Relaxed crystal structures

LaCu5Ga7 (Imm2), relaxed in r2SCAN:
{"group": "Imm2", "cell": {"a": 5.177, "b": 8.83, "c": 8.691}, "sites": [["La", "2a", 0, 0, 0], ["Cu", "2b", 0, 0.5, 0.2697], ["Cu", "8e", 0.2478, 0.2502, 0.7482], ["Ga", "2a", 0, 0, 0.3526], ["Ga", "2a", 0, 0, 0.6508], ["Ga", "2b", 0, 0.5, 0.7323], ["Ga", "4d", 0, 0.2874, 0.4921], ["Ga", "4d", 0, 0.3501, 0.0098]]}

ScCu5Ga7 (Imm2), relaxed in r2SCAN:
{"group": "Imm2", "cell": {"a": 5.132, "b": 8.666, "c": 8.39}, "sites": [["Sc", "2a", 0, 0, 0], ["Cu", "2b", 0, 0.5, 0.2593], ["Cu", "8e", 0.2477, 0.2523, 0.7466], ["Ga", "2a", 0, 0, 0.3494], ["Ga", "2a", 0, 0, 0.6552], ["Ga", "2b", 0, 0.5, 0.7322], ["Ga", "4d", 0, 0.3133, 0.4893], ["Ga", "4d", 0, 0.3385, 0.0054]]}

MgCu5Ga7 (Imm2), relaxed in r2SCAN:
{"group": "Imm2", "cell": {"a": 5.102, "b": 8.751, "c": 8.469}, "sites": [["Mg", "2a", 0, 0, 0], ["Cu", "2b", 0, 0.5, 0.2833], ["Cu", "8e", 0.2476, 0.2517, 0.7732], ["Ga", "2a", 0, 0, 0.3686], ["Ga", "2a", 0, 0, 0.6691], ["Ga", "2b", 0, 0.5, 0.7625], ["Ga", "4d", 0, 0.314, 0.5162], ["Ga", "4d", 0, 0.3359, 0.0321]]}

DyAg7Al5 (Imm2), relaxed in r2SCAN:
{"group": "Imm2", "cell": {"a": 5.35, "b": 9.257, "c": 9.122}, "sites": [["Dy", "2a", 0, 0, 0], ["Ag", "2a", 0, 0, 0.3357], ["Ag", "2a", 0, 0, 0.6526], ["Ag", "2b", 0, 0.5, 0.2784], ["Ag", "4d", 0, 0.2946, 0.5064], ["Ag", "4d", 0, 0.3441, 0.9955], ["Al", "2b", 0, 0.5, 0.7238], ["Al", "8e", 0.2488, 0.2547, 0.2523]]}

DyAg5Al7 (Imm2), relaxed in r2SCAN:
{"group": "Imm2", "cell": {"a": 5.476, "b": 9.188, "c": 8.998}, "sites": [["Dy", "2a", 0, 0, 0], ["Ag", "2b", 0, 0.5, 0.2856], ["Ag", "8e", 0.2489, 0.2586, 0.744], ["Al", "2a", 0, 0, 0.354], ["Al", "2a", 0, 0, 0.6484], ["Al", "2b", 0, 0.5, 0.7192], ["Al", "4d", 0, 0.2868, 0.4925], ["Al", "4d", 0, 0.353, 0.0019]]}

LaAg5Cd7 (Imm2), relaxed in r2SCAN:
{"group": "Imm2", "cell": {"a": 5.59, "b": 9.898, "c": 9.821}, "sites": [["La", "2a", 0, 0, 0], ["Ag", "2b", 0, 0.5, 0.2886], ["Ag", "8e", 0.2496, 0.2487, 0.7566], ["Cd", "2a", 0, 0, 0.3509], ["Cd", "2a", 0, 0, 0.655], ["Cd", "2b", 0, 0.5, 0.7236], ["Cd", "4d", 0, 0.2908, 0.5048], ["Cd", "4d", 0, 0.3493, 0.0095]]}

LaAu7Zn5 (Imm2), relaxed in r2SCAN:
{"group": "Imm2", "cell": {"a": 5.25, "b": 9.462, "c": 9.146}, "sites": [["La", "2a", 0, 0, 0], ["Au", "2a", 0, 0, 0.3362], ["Au", "2a", 0, 0, 0.6553], ["Au", "2b", 0, 0.5, 0.2797], ["Au", "4d", 0, 0.3023, 0.521], ["Au", "4d", 0, 0.3436, 0.0028], ["Zn", "2b", 0, 0.5, 0.7442], ["Zn", "8e", 0.247, 0.2496, 0.2634]]}

LaAu7Al5 (Imm2), relaxed in r2SCAN:
{"group": "Imm2", "cell": {"a": 5.503, "b": 9.347, "c": 9.053}, "sites": [["La", "2a", 0, 0, 0], ["Au", "2a", 0, 0, 0.3245], ["Au", "2a", 0, 0, 0.6646], ["Au", "2b", 0, 0.5, 0.2698], ["Au", "4d", 0, 0.3039, 0.5195], ["Au", "4d", 0, 0.338, 0.9867], ["Al", "2b", 0, 0.5, 0.7428], ["Al", "8e", 0.2445, 0.2566, 0.2549]]}

DyCu7Al5 (Imm2), relaxed in r2SCAN:
{"group": "Imm2", "cell": {"a": 5.102, "b": 8.638, "c": 8.385}, "sites": [["Dy", "2a", 0, 0, 0], ["Cu", "2a", 0, 0, 0.3462], ["Cu", "2a", 0, 0, 0.6459], ["Cu", "2b", 0, 0.5, 0.2835], ["Cu", "4d", 0, 0.2847, 0.5039], ["Cu", "4d", 0, 0.3521, 0.9976], ["Al", "2b", 0, 0.5, 0.7233], ["Al", "8e", 0.2482, 0.261, 0.2514]]}
